Relaxed structures from a DFT study of these cases:
- p-toluidine adsorbed on bare Ru(0001)
- the reaction toluidine → C7H8N* + H* (by C-H scission; toluidine = p-toluidine) on bare Ru(0001)
- the reaction toluidine → C7H8N* + H* (by N-H scission; toluidine = p-toluidine) on bare Ru(0001)

They can include metastable forms and reference structures, such as a clean host or a free molecule. Learned potentials proposed many of the starting structures, and made any amorphous part.

A slab (C7H9NRu64), relaxed in r2SCAN+rVV10 with the first 32 atoms held:
81
Lattice="10.788 0 0 -5.394 9.3427 0 0 0 27.5" pbc="T T F"
Ru 0 1.557 6
Ru 2.697 1.557 6
Ru 5.394 1.557 6
Ru 8.091 1.557 6
Ru -1.348 3.893 6
Ru 1.348 3.893 6
Ru 4.045 3.893 6
Ru 6.743 3.893 6
Ru -2.697 6.228 6
Ru 0 6.228 6
Ru 2.697 6.228 6
Ru 5.394 6.228 6
Ru -4.045 8.564 6
Ru -1.348 8.564 6
Ru 1.348 8.564 6
Ru 4.045 8.564 6
Ru 1.348 0.779 8.126
Ru 4.045 0.779 8.126
Ru 6.743 0.779 8.126
Ru 9.44 0.779 8.126
Ru 0 3.114 8.126
Ru 2.697 3.114 8.126
Ru 5.394 3.114 8.126
Ru 8.091 3.114 8.126
Ru -1.348 5.45 8.126
Ru 1.348 5.45 8.126
Ru 4.045 5.45 8.126
Ru 6.743 5.45 8.126
Ru -2.697 7.786 8.126
Ru 0 7.786 8.126
Ru 2.697 7.786 8.126
Ru 5.394 7.786 8.126
Ru 2.69 1.555 10.243
Ru 5.396 1.555 10.243
Ru -1.35 3.897 10.222
Ru 1.348 3.899 10.248
Ru 6.739 3.898 10.248
Ru -1.351 8.559 10.243
Ru 0 1.556 10.252
Ru 8.086 1.557 10.251
Ru 4.043 3.886 10.255
Ru -2.7 6.222 10.255
Ru -0.002 6.223 10.254
Ru 2.693 6.229 10.266
Ru 5.392 6.229 10.266
Ru -4.045 8.566 10.258
Ru 1.344 8.566 10.259
Ru 4.043 8.556 10.261
Ru 9.434 0.745 12.339
Ru 1.388 0.755 12.288
Ru 4.041 0.786 12.302
Ru 6.696 0.756 12.289
Ru 0.033 3.105 12.316
Ru 2.729 3.102 12.29
Ru 5.356 3.102 12.29
Ru 8.049 3.104 12.316
Ru 4.041 5.441 12.3
Ru 1.38 5.476 12.32
Ru 6.703 5.476 12.319
Ru -2.716 7.823 12.297
Ru 0.012 7.82 12.296
Ru 2.677 7.771 12.301
Ru 5.409 7.773 12.3
Ru -1.354 5.489 12.382
C -1.357 2.521 14.436
C -2.573 4.666 14.399
C -0.124 4.657 14.395
N 9.428 1.106 14.526
C -0.103 3.209 14.455
C 8.182 3.217 14.456
C -1.347 5.408 14.532
H 0.8 5.167 14.681
H 7.294 5.182 14.685
H 8.585 0.711 14.929
H 10.266 0.707 14.933
H 0.764 2.714 14.882
H 7.311 2.729 14.883
H -2.225 7.32 14.996
H -0.457 7.317 14.99
C -1.342 6.725 15.253
H -1.338 6.566 16.339

A slab (C7H9NRu64), relaxed in r2SCAN+rVV10 with the first 32 atoms held:
81
Lattice="10.788 0 0 -5.394 9.3427 0 0 0 27.5" pbc="T T F"
Ru 0 1.557 6
Ru 2.697 1.557 6
Ru 5.394 1.557 6
Ru 8.091 1.557 6
Ru -1.348 3.893 6
Ru 1.348 3.893 6
Ru 4.045 3.893 6
Ru 6.743 3.893 6
Ru -2.697 6.228 6
Ru 0 6.228 6
Ru 2.697 6.228 6
Ru 5.394 6.228 6
Ru -4.045 8.564 6
Ru -1.348 8.564 6
Ru 1.348 8.564 6
Ru 4.045 8.564 6
Ru 1.348 0.779 8.126
Ru 4.045 0.779 8.126
Ru 6.743 0.779 8.126
Ru 9.44 0.779 8.126
Ru 0 3.114 8.126
Ru 2.697 3.114 8.126
Ru 5.394 3.114 8.126
Ru 8.091 3.114 8.126
Ru -1.348 5.45 8.126
Ru 1.348 5.45 8.126
Ru 4.045 5.45 8.126
Ru 6.743 5.45 8.126
Ru -2.697 7.786 8.126
Ru 0 7.786 8.126
Ru 2.697 7.786 8.126
Ru 5.394 7.786 8.126
Ru 0.004 1.546 10.24
Ru 8.083 1.561 10.247
Ru -1.363 3.895 10.235
Ru 1.358 3.898 10.225
Ru 6.74 3.899 10.248
Ru -1.359 8.56 10.246
Ru 1.349 8.561 10.246
Ru 2.688 1.548 10.253
Ru 5.388 1.551 10.253
Ru 4.048 3.892 10.26
Ru -2.69 6.231 10.268
Ru -0.006 6.224 10.25
Ru 2.701 6.236 10.255
Ru 5.396 6.223 10.266
Ru -4.039 8.567 10.256
Ru 4.05 8.571 10.254
Ru 6.688 0.747 12.289
Ru 4.055 0.763 12.301
Ru 9.409 0.775 12.339
Ru 0.045 3.139 12.311
Ru 2.721 3.135 12.282
Ru 5.395 3.113 12.294
Ru 8.027 3.102 12.31
Ru 4.046 5.447 12.302
Ru 6.736 5.441 12.297
Ru 1.394 5.498 12.274
Ru -2.674 7.786 12.305
Ru 0.001 7.796 12.302
Ru 2.681 7.771 12.294
Ru 5.4 7.751 12.295
Ru 1.345 0.778 12.434
Ru -1.344 5.438 12.373
C 9.249 2.298 14.318
C 0.83 3.018 14.422
C -0.556 3.354 14.367
C 9.653 0.918 14.479
C 1.246 1.619 14.546
N -1.009 4.724 14.5
C 0.275 0.584 14.596
H 8.221 2.55 14.605
H 1.541 3.78 14.734
H 5.431 7.784 14.831
H 8.945 0.242 14.948
H -0.308 5.317 14.934
H 2.22 1.434 14.986
H -1.881 4.796 15.019
H -3.732 8.386 15.199
C -4.794 8.622 15.268
H 5.707 8.677 16.326

A slab (C7H9NRu64), relaxed in r2SCAN+rVV10 with the first 32 atoms held:
81
Lattice="10.788 0 0 -5.394 9.3427 0 0 0 27.5" pbc="T T F"
Ru 0 1.557 6
Ru 2.697 1.557 6
Ru 5.394 1.557 6
Ru 8.091 1.557 6
Ru -1.348 3.893 6
Ru 1.348 3.893 6
Ru 4.045 3.893 6
Ru 6.743 3.893 6
Ru -2.697 6.228 6
Ru 0 6.228 6
Ru 2.697 6.228 6
Ru 5.394 6.228 6
Ru -4.045 8.564 6
Ru -1.348 8.564 6
Ru 1.348 8.564 6
Ru 4.045 8.564 6
Ru 1.348 0.779 8.126
Ru 4.045 0.779 8.126
Ru 6.743 0.779 8.126
Ru 9.44 0.779 8.126
Ru 0 3.114 8.126
Ru 2.697 3.114 8.126
Ru 5.394 3.114 8.126
Ru 8.091 3.114 8.126
Ru -1.348 5.45 8.126
Ru 1.348 5.45 8.126
Ru 4.045 5.45 8.126
Ru 6.743 5.45 8.126
Ru -2.697 7.786 8.126
Ru 0 7.786 8.126
Ru 2.697 7.786 8.126
Ru 5.394 7.786 8.126
Ru 0.006 1.544 10.238
Ru 8.081 1.546 10.237
Ru -1.35 3.901 10.235
Ru 1.35 3.894 10.24
Ru 6.737 3.895 10.24
Ru -2.7 6.231 10.249
Ru -0.002 6.231 10.249
Ru -1.35 8.56 10.244
Ru 2.696 1.551 10.257
Ru 5.392 1.551 10.257
Ru 4.044 3.89 10.258
Ru 2.692 6.231 10.257
Ru 5.395 6.23 10.257
Ru -4.044 8.566 10.263
Ru 1.344 8.566 10.262
Ru 4.044 8.577 10.25
Ru 1.385 0.743 12.324
Ru 6.702 0.744 12.321
Ru 4.043 0.774 12.307
Ru 0.029 3.11 12.304
Ru 2.727 3.131 12.291
Ru 5.362 3.128 12.291
Ru 8.058 3.11 12.302
Ru 4.042 5.434 12.298
Ru -1.351 5.47 12.34
Ru 1.381 5.471 12.285
Ru 6.706 5.471 12.285
Ru 2.68 7.745 12.293
Ru 5.404 7.744 12.293
Ru -2.708 7.795 12.301
Ru 0.004 7.795 12.3
Ru 9.435 0.737 12.426
C -0.111 1.485 14.394
C 8.241 1.47 14.402
C -0.088 2.937 14.449
C 8.2 2.922 14.447
C -1.342 3.623 14.436
N -1.35 5.038 14.527
C 9.463 0.733 14.571
H 0.823 0.979 14.66
H 7.314 0.954 14.673
H 0.78 3.432 14.873
H 7.328 3.406 14.875
H -2.193 5.427 14.935
H -0.512 5.437 14.937
H 3.198 8.163 15.034
H 4.965 8.169 15.016
C 4.082 8.758 15.287
H 4.093 8.916 16.373

A slab (C7H9NRu64), relaxed in r2SCAN+rVV10 with the first 32 atoms held:
81
Lattice="10.788 0 0 -5.394 9.3427 0 0 0 27.5" pbc="T T F"
Ru 0 1.557 6
Ru 2.697 1.557 6
Ru 5.394 1.557 6
Ru 8.091 1.557 6
Ru -1.348 3.893 6
Ru 1.348 3.893 6
Ru 4.045 3.893 6
Ru 6.743 3.893 6
Ru -2.697 6.228 6
Ru 0 6.228 6
Ru 2.697 6.228 6
Ru 5.394 6.228 6
Ru -4.045 8.564 6
Ru -1.348 8.564 6
Ru 1.348 8.564 6
Ru 4.045 8.564 6
Ru 1.348 0.779 8.126
Ru 4.045 0.779 8.126
Ru 6.743 0.779 8.126
Ru 9.44 0.779 8.126
Ru 0 3.114 8.126
Ru 2.697 3.114 8.126
Ru 5.394 3.114 8.126
Ru 8.091 3.114 8.126
Ru -1.348 5.45 8.126
Ru 1.348 5.45 8.126
Ru 4.045 5.45 8.126
Ru 6.743 5.45 8.126
Ru -2.697 7.786 8.126
Ru 0 7.786 8.126
Ru 2.697 7.786 8.126
Ru 5.394 7.786 8.126
Ru -0.003 1.559 10.249
Ru 2.689 1.555 10.234
Ru 5.408 1.558 10.236
Ru 1.344 3.897 10.24
Ru 4.051 3.908 10.238
Ru -4.048 8.565 10.249
Ru -1.349 8.562 10.24
Ru 4.048 8.568 10.244
Ru 8.09 1.556 10.263
Ru -1.35 3.892 10.257
Ru 6.731 3.889 10.25
Ru -2.701 6.232 10.257
Ru 0.002 6.232 10.258
Ru 2.701 6.234 10.257
Ru 5.39 6.232 10.263
Ru 1.353 8.569 10.257
Ru 1.33 0.772 12.34
Ru 4.063 0.758 12.301
Ru 6.79 0.768 12.321
Ru 9.426 0.784 12.301
Ru -0.038 3.137 12.285
Ru 2.684 3.146 12.304
Ru 8.132 3.126 12.293
Ru -1.337 5.462 12.298
Ru 1.319 5.472 12.291
Ru 4.055 5.505 12.323
Ru 6.77 5.485 12.293
Ru -2.699 7.749 12.285
Ru 0.001 7.755 12.292
Ru 2.699 7.791 12.307
Ru 5.388 7.778 12.3
Ru 5.429 3.138 12.427
C 4.158 0.971 14.445
C 2.929 1.702 14.435
C 5.397 1.733 14.4
C 4.167 3.835 14.397
N 1.707 0.988 14.527
C 2.898 3.13 14.45
C 5.424 3.159 14.572
H 6.307 1.187 14.67
H 4.139 4.898 14.663
H 1.791 0.063 14.934
H 0.943 1.514 14.937
H 2.034 3.636 14.869
H -1.219 9.318 14.877
H 7.518 3.358 15.033
H 6.63 4.887 15.018
C 6.561 3.827 15.287
H 6.421 3.757 16.374

A slab (C7H9NRu64), relaxed in r2SCAN+rVV10 with the first 32 atoms held:
81
Lattice="10.788 0 0 -5.394 9.3427 0 0 0 27.5" pbc="T T F"
Ru 0 1.557 6
Ru 2.697 1.557 6
Ru 5.394 1.557 6
Ru 8.091 1.557 6
Ru -1.348 3.893 6
Ru 1.348 3.893 6
Ru 4.045 3.893 6
Ru 6.743 3.893 6
Ru -2.697 6.228 6
Ru 0 6.228 6
Ru 2.697 6.228 6
Ru 5.394 6.228 6
Ru -4.045 8.564 6
Ru -1.348 8.564 6
Ru 1.348 8.564 6
Ru 4.045 8.564 6
Ru 1.348 0.779 8.126
Ru 4.045 0.779 8.126
Ru 6.743 0.779 8.126
Ru 9.44 0.779 8.126
Ru 0 3.114 8.126
Ru 2.697 3.114 8.126
Ru 5.394 3.114 8.126
Ru 8.091 3.114 8.126
Ru -1.348 5.45 8.126
Ru 1.348 5.45 8.126
Ru 4.045 5.45 8.126
Ru 6.743 5.45 8.126
Ru -2.697 7.786 8.126
Ru 0 7.786 8.126
Ru 2.697 7.786 8.126
Ru 5.394 7.786 8.126
Ru 0.004 1.555 10.233
Ru 2.695 1.557 10.249
Ru 8.073 1.559 10.237
Ru -1.36 3.908 10.238
Ru 1.349 3.898 10.24
Ru -4.046 8.566 10.249
Ru -1.354 8.568 10.244
Ru 4.042 8.562 10.24
Ru 5.391 1.556 10.263
Ru 4.043 3.893 10.257
Ru 6.75 3.889 10.251
Ru -2.697 6.233 10.264
Ru -0.008 6.235 10.257
Ru 2.691 6.232 10.257
Ru 5.393 6.231 10.257
Ru 1.34 8.568 10.257
Ru 1.359 0.772 12.341
Ru 4.051 0.785 12.301
Ru 6.689 0.767 12.321
Ru 9.415 0.759 12.3
Ru 0.006 3.146 12.301
Ru 2.728 3.137 12.284
Ru 5.346 3.126 12.293
Ru -1.363 5.505 12.324
Ru 1.373 5.471 12.291
Ru 4.026 5.462 12.298
Ru 6.707 5.486 12.294
Ru 5.391 7.749 12.284
Ru -2.699 7.778 12.301
Ru -0.009 7.791 12.306
Ru 2.69 7.757 12.291
Ru 8.049 3.138 12.434
C 9.31 0.976 14.444
C -0.247 1.704 14.434
C 8.073 1.742 14.4
C -0.212 3.133 14.444
C -1.482 3.841 14.39
N 0.974 0.988 14.526
C 8.049 3.167 14.577
H 7.162 1.197 14.668
H -1.45 4.904 14.654
H 0.888 0.064 14.934
H 1.737 1.513 14.941
H 0.649 3.636 14.873
H 3.897 9.324 14.877
H 5.957 3.371 15.041
H 6.848 4.898 15.021
C 6.915 3.839 15.292
H 7.058 3.771 16.379

A slab (C7H9NRu64), relaxed in r2SCAN+rVV10 with the first 32 atoms held:
81
Lattice="10.788 0 0 -5.394 9.3427 0 0 0 27.5" pbc="T T F"
Ru 0 1.557 6
Ru 2.697 1.557 6
Ru 5.394 1.557 6
Ru 8.091 1.557 6
Ru -1.348 3.893 6
Ru 1.348 3.893 6
Ru 4.045 3.893 6
Ru 6.743 3.893 6
Ru -2.697 6.228 6
Ru 0 6.228 6
Ru 2.697 6.228 6
Ru 5.394 6.228 6
Ru -4.045 8.564 6
Ru -1.348 8.564 6
Ru 1.348 8.564 6
Ru 4.045 8.564 6
Ru 1.348 0.779 8.126
Ru 4.045 0.779 8.126
Ru 6.743 0.779 8.126
Ru 9.44 0.779 8.126
Ru 0 3.114 8.126
Ru 2.697 3.114 8.126
Ru 5.394 3.114 8.126
Ru 8.091 3.114 8.126
Ru -1.348 5.45 8.126
Ru 1.348 5.45 8.126
Ru 4.045 5.45 8.126
Ru 6.743 5.45 8.126
Ru -2.697 7.786 8.126
Ru 0 7.786 8.126
Ru 2.697 7.786 8.126
Ru 5.394 7.786 8.126
Ru 0.004 1.555 10.234
Ru 2.696 1.557 10.249
Ru 8.073 1.56 10.238
Ru -1.359 3.907 10.237
Ru 1.349 3.897 10.24
Ru -4.046 8.566 10.249
Ru -1.354 8.567 10.244
Ru 4.042 8.562 10.24
Ru 5.391 1.556 10.264
Ru 4.043 3.892 10.257
Ru 6.75 3.888 10.251
Ru -2.697 6.232 10.263
Ru -0.008 6.234 10.257
Ru 2.691 6.232 10.257
Ru 5.393 6.231 10.257
Ru 1.339 8.568 10.257
Ru 1.36 0.773 12.341
Ru 4.051 0.785 12.301
Ru 6.688 0.764 12.323
Ru 9.415 0.757 12.302
Ru 0.006 3.144 12.3
Ru 2.727 3.136 12.284
Ru 5.346 3.127 12.294
Ru -1.365 5.503 12.321
Ru 1.371 5.47 12.291
Ru 4.026 5.461 12.298
Ru 6.709 5.486 12.293
Ru 5.39 7.748 12.284
Ru -2.7 7.778 12.3
Ru -0.009 7.79 12.306
Ru 2.69 7.754 12.291
Ru 8.049 3.139 12.433
C 9.323 0.955 14.445
C -0.245 1.7 14.435
C 8.075 1.7 14.391
C -0.23 3.129 14.445
C -1.511 3.818 14.397
N 0.984 0.999 14.527
C 8.03 3.126 14.575
H 7.17 1.141 14.655
H -1.495 4.88 14.665
H 0.911 0.076 14.941
H 1.744 1.536 14.93
H 0.622 3.643 14.877
H 3.924 9.3 14.874
H 5.932 3.299 15.025
H 6.808 4.835 15.042
C 6.883 3.772 15.294
H 7.016 3.683 16.38

A slab (C7H9NRu64), relaxed in r2SCAN+rVV10 with the first 32 atoms held:
81
Lattice="10.788 0 0 -5.394 9.3427 0 0 0 27.5" pbc="T T F"
Ru 0 1.557 6
Ru 2.697 1.557 6
Ru 5.394 1.557 6
Ru 8.091 1.557 6
Ru -1.348 3.893 6
Ru 1.348 3.893 6
Ru 4.045 3.893 6
Ru 6.743 3.893 6
Ru -2.697 6.228 6
Ru 0 6.228 6
Ru 2.697 6.228 6
Ru 5.394 6.228 6
Ru -4.045 8.564 6
Ru -1.348 8.564 6
Ru 1.348 8.564 6
Ru 4.045 8.564 6
Ru 1.348 0.779 8.126
Ru 4.045 0.779 8.126
Ru 6.743 0.779 8.126
Ru 9.44 0.779 8.126
Ru 0 3.114 8.126
Ru 2.697 3.114 8.126
Ru 5.394 3.114 8.126
Ru 8.091 3.114 8.126
Ru -1.348 5.45 8.126
Ru 1.348 5.45 8.126
Ru 4.045 5.45 8.126
Ru 6.743 5.45 8.126
Ru -2.697 7.786 8.126
Ru 0 7.786 8.126
Ru 2.697 7.786 8.126
Ru 5.394 7.786 8.126
Ru -0.001 1.564 10.245
Ru 2.694 1.558 10.244
Ru 5.382 1.558 10.247
Ru -1.347 3.887 10.227
Ru 4.039 3.896 10.248
Ru -2.698 6.232 10.233
Ru 0.007 6.242 10.214
Ru -4.046 8.562 10.248
Ru 8.083 1.56 10.253
Ru 1.346 3.89 10.26
Ru 6.731 3.897 10.259
Ru 2.696 6.219 10.251
Ru 5.395 6.225 10.25
Ru -1.359 8.57 10.262
Ru 1.338 8.573 10.263
Ru 4.043 8.57 10.262
Ru 6.718 0.747 12.302
Ru 1.345 0.782 12.3
Ru 4.023 0.761 12.293
Ru 9.456 0.762 12.31
Ru 0.03 3.079 12.299
Ru 2.67 3.113 12.293
Ru 5.35 3.096 12.34
Ru 8.104 3.094 12.334
Ru -1.301 5.454 12.331
Ru 1.371 5.462 12.3
Ru 4.006 5.478 12.282
Ru -2.73 7.843 12.309
Ru 0.001 7.799 12.323
Ru 2.71 7.779 12.316
Ru 5.363 7.808 12.287
Ru 6.706 5.496 12.391
H 2.683 9.33 13.392
C -0.36 6.246 14.238
C -1.578 4.07 14.416
C -1.607 5.509 14.412
C -2.901 6.171 14.373
N 5.569 3.241 14.547
C 8.006 3.294 14.506
C 6.756 3.997 14.493
H -0.387 7.307 14.535
C 6.677 5.419 14.557
H 0.536 5.746 14.617
H -2.928 7.235 14.63
H -0.638 3.58 14.673
H 5.669 2.305 14.922
H 8.043 2.295 14.925
H 4.76 3.726 14.919
H 5.785 5.893 14.952

A slab (C7H9NRu64), relaxed in r2SCAN+rVV10 with the first 32 atoms held:
81
Lattice="10.788 0 0 -5.394 9.3427 0 0 0 27.5" pbc="T T F"
Ru 0 1.557 6
Ru 2.697 1.557 6
Ru 5.394 1.557 6
Ru 8.091 1.557 6
Ru -1.348 3.893 6
Ru 1.348 3.893 6
Ru 4.045 3.893 6
Ru 6.743 3.893 6
Ru -2.697 6.228 6
Ru 0 6.228 6
Ru 2.697 6.228 6
Ru 5.394 6.228 6
Ru -4.045 8.564 6
Ru -1.348 8.564 6
Ru 1.348 8.564 6
Ru 4.045 8.564 6
Ru 1.348 0.779 8.126
Ru 4.045 0.779 8.126
Ru 6.743 0.779 8.126
Ru 9.44 0.779 8.126
Ru 0 3.114 8.126
Ru 2.697 3.114 8.126
Ru 5.394 3.114 8.126
Ru 8.091 3.114 8.126
Ru -1.348 5.45 8.126
Ru 1.348 5.45 8.126
Ru 4.045 5.45 8.126
Ru 6.743 5.45 8.126
Ru -2.697 7.786 8.126
Ru 0 7.786 8.126
Ru 2.697 7.786 8.126
Ru 5.394 7.786 8.126
Ru 2.689 1.557 10.24
Ru 8.092 1.559 10.243
Ru -1.346 3.899 10.224
Ru 1.353 3.903 10.244
Ru 6.732 3.903 10.239
Ru -0.001 6.221 10.247
Ru -1.35 8.56 10.247
Ru -0.005 1.56 10.264
Ru 5.395 1.554 10.254
Ru 4.043 3.886 10.253
Ru -2.701 6.224 10.253
Ru 2.694 6.232 10.267
Ru 5.392 6.231 10.264
Ru -4.045 8.566 10.259
Ru 1.343 8.565 10.264
Ru 4.043 8.567 10.258
Ru 1.382 0.752 12.289
Ru 4.024 0.79 12.324
Ru 6.722 0.769 12.306
Ru 9.433 0.759 12.348
Ru 0.043 3.117 12.333
Ru 2.733 3.108 12.286
Ru 5.349 3.12 12.286
Ru 8.045 3.111 12.303
Ru 4.041 5.438 12.296
Ru 1.385 5.474 12.31
Ru 6.699 5.473 12.312
Ru -2.719 7.809 12.298
Ru 0.007 7.79 12.312
Ru 2.691 7.761 12.297
Ru 5.41 7.77 12.294
Ru -1.354 5.469 12.35
H 5.384 0 13.396
C 9.445 2.308 14.428
C 8.192 3.042 14.425
C -2.578 4.48 14.392
C -0.132 4.495 14.43
N 9.396 0.947 14.462
C -0.101 3.058 14.476
C -1.361 5.248 14.502
H 0.783 5.021 14.715
H 7.286 4.99 14.678
H 10.289 0.559 14.765
H 7.328 2.529 14.834
H 0.78 2.565 14.877
H -2.259 7.143 15.011
H -0.491 7.144 15.052
C -1.38 6.543 15.269
H -1.406 6.346 16.348
